Relaxed surfaces of LaNiGe3 (I4mm)

Miller indices refer to the conventional cell with roughly a = 4.4 Å, c = 9.8 Å. A slab's termination, or an adsorbate's site, needn't be the most stable one. Unless it was free, the lattice is the bulk crystal's, which may come from another functional.

A (112) slab (18 Ge, 6 La and 6 Ni atoms), relaxed in r2SCAN with the first 10 atoms held:
30
Lattice="5.7491 0 0 0 6.2379 0 0 0 30.0145" pbc="T T F"
Ge 0.009 0 13.06
Ge 3.609 1.559 13.528
La 0.674 3.119 13.49
Ge 3.609 4.678 13.528
Ni 1.982 0 14.334
Ge 4.066 3.119 15.68
La 4.731 0 16.11
Ge 1.917 1.559 16.149
Ge 1.917 4.678 16.149
Ni 0.29 3.119 16.954
Ge 3.266 0 7.859
Ge 1.207 1.458 8.21
Ge 1.207 4.78 8.21
La 4.031 3.119 8.352
Ni 5.261 0 9.125
Ge 1.72 3.119 10.351
Ge 5.306 1.57 10.895
Ge 5.306 4.668 10.895
La 2.348 0 10.959
Ni 3.671 3.119 11.711
Ge 2.424 0 18.272
Ge 0.244 1.582 18.773
La 3.08 3.119 18.791
Ge 0.244 4.656 18.773
Ni 4.406 0 19.458
La 1.503 0 21.216
Ge 0.575 3.119 21.155
Ge 4.36 1.391 21.459
Ge 4.36 4.847 21.459
Ni 2.815 3.119 21.553

A (100) slab (18 Ge, 6 La and 6 Ni atoms), relaxed in r2SCAN:
30
Lattice="4.4109 0 0 0 9.659 0 0 0 26.6671" pbc="T T F"
Ge 2.205 2.452 7.764
Ge 0 3.997 7.76
Ge 2.205 7.197 7.788
La 0 9.651 7.989
Ni 0 6.322 8.068
Ge 0 2.506 9.98
La 2.205 4.835 10.035
Ge 2.205 8.904 9.991
Ni 2.205 1.58 10.072
Ge 0 7.348 10.083
La 0 0.06 12.232
Ge 2.205 2.527 12.242
Ge 0 4.068 12.245
Ni 0 6.415 12.233
Ge 2.205 7.336 12.219
Ni 2.205 1.585 14.435
Ge 0 2.506 14.448
La 2.205 4.889 14.436
Ge 0 7.357 14.425
Ge 2.205 8.898 14.422
La 0 0.005 16.632
Ge 2.205 2.518 16.584
Ni 0 6.41 16.595
Ge 0 4.074 16.676
Ge 2.205 7.335 16.687
Ni 2.205 1.492 18.599
La 2.205 4.821 18.678
Ge 0 2.368 18.879
Ge 0 7.281 18.903
Ge 2.205 8.827 18.907

A (110) slab (30 Ge, 10 La and 10 Ni atoms), relaxed in r2SCAN:
50
Lattice="6.2379 0 0 0 9.659 0 0 0 31.2347" pbc="T T F"
Ge 1.722 7.311 8.072
Ge 4.516 7.311 8.072
Ge 3.119 5.461 9.002
Ge 0 0.932 9.301
La 0 4.783 9.449
La 3.119 0.164 9.518
Ni 0 8.226 9.501
Ni 3.119 3.458 9.95
Ge 1.426 2.304 10.941
Ge 4.812 2.304 10.941
Ge 1.578 7.154 10.86
Ge 4.66 7.154 10.86
La 3.119 4.74 12.438
Ni 3.119 8.043 12.417
Ge 3.119 0.734 12.517
Ge 0 5.599 12.453
La 0 9.615 12.55
Ni 0 3.257 12.589
Ge 1.581 7.127 14.019
Ge 4.657 7.127 14.019
Ge 1.586 2.307 14.078
Ge 4.652 2.307 14.078
La 0 4.787 15.605
Ge 3.119 5.568 15.574
Ni 0 8.043 15.557
La 3.119 9.617 15.629
Ge 0 0.739 15.66
Ni 3.119 3.214 15.678
Ge 1.538 2.298 17.216
Ge 4.7 2.298 17.216
Ge 1.533 7.136 17.156
Ge 4.705 7.136 17.156
Ni 3.119 8.086 18.645
La 3.119 4.785 18.685
Ge 0 5.563 18.718
Ge 3.119 0.77 18.782
Ni 0 3.213 18.818
La 0 9.57 18.797
Ge 1.693 7.133 20.293
Ge 4.544 7.133 20.293
Ge 1.541 2.324 20.375
Ge 4.697 2.324 20.375
Ni 0 8.287 21.285
Ni 3.119 3.396 21.733
La 0 4.993 21.716
La 3.119 9.613 21.786
Ge 3.119 5.762 21.933
Ge 0 0.632 22.232
Ge 1.397 2.481 23.162
Ge 4.841 2.481 23.162

A (101) slab (24 Ge, 8 La and 8 Ni atoms), relaxed in r2SCAN with the first 18 atoms held:
40
Lattice="4.4109 0 0 0 10.6185 0 0 0 31.6892" pbc="T T F"
Ge 2.205 0.431 12.865
Ge 0 5.74 12.865
Ge 0 1.842 13.51
Ge 2.205 7.152 13.51
Ni 0 3.979 14.485
Ni 2.205 9.288 14.485
Ge 2.205 4.824 14.871
Ge 0 10.134 14.871
La 2.205 1.646 15.845
La 0 6.956 15.845
Ge 0 3.908 16.877
Ge 2.205 9.217 16.877
Ge 0 0.01 17.522
Ge 2.205 5.319 17.522
Ni 0 2.147 18.498
Ni 2.205 7.456 18.498
Ge 2.205 2.992 18.884
Ge 0 8.301 18.884
La 0 10.569 8.234
Ge 2.205 2.241 8.76
Ge 0 7.461 8.801
Ge 0 3.602 9.401
Ge 2.205 8.925 9.489
Ni 2.205 0.477 10.519
Ni 0 5.735 10.488
Ge 2.205 6.578 10.664
Ge 0 1.36 10.917
La 2.205 3.501 11.807
La 0 8.745 11.877
La 2.205 10.513 19.818
La 0 5.094 19.921
Ge 2.205 7.439 20.813
Ge 0 2.194 20.95
Ge 0 8.832 21.527
Ge 2.205 3.511 21.907
Ni 0 0.343 22.324
Ni 2.205 5.765 22.349
Ge 2.205 1.17 22.869
Ge 0 6.415 22.972
La 2.205 8.687 23.545
